Relaxed surfaces of CrP4Si2 (R3m)

Miller indices refer to the conventional cell with roughly a = 3.4 Å, c = 38.4 Å. A slab's termination, or an adsorbate's site, needn't be the most stable one. Unless it was free, the lattice is the bulk crystal's, which may come from another functional.

A (0001) slab (4 Cr, 16 P and 8 Si atoms), relaxed in r2SCAN:
28
Lattice="5.9762 0 0 0 6.9326 0 0 0 23.437" pbc="T T F"
P 0.005 0 7.141
P 2.994 1.733 7.141
P 0.005 3.466 7.141
P 2.994 5.2 7.141
Si 3.987 0 8.155
Si 0.999 1.733 8.155
Si 3.987 3.467 8.155
Si 0.999 5.199 8.155
P 0.99 1.741 10.414
P 3.978 3.458 10.414
P 0.99 5.207 10.414
P 3.978 6.925 10.414
Cr 5.97 0.004 11.718
Cr 2.982 1.729 11.718
Cr 5.97 3.47 11.718
Cr 2.982 5.196 11.718
P 0.99 1.741 13.022
P 3.978 3.458 13.022
P 0.99 5.207 13.022
P 3.978 6.925 13.022
Si 3.987 0 15.282
Si 0.999 1.733 15.282
Si 3.987 3.467 15.282
Si 0.999 5.199 15.282
P 0.005 0 16.296
P 2.994 1.733 16.296
P 0.005 3.466 16.296
P 2.994 5.2 16.296
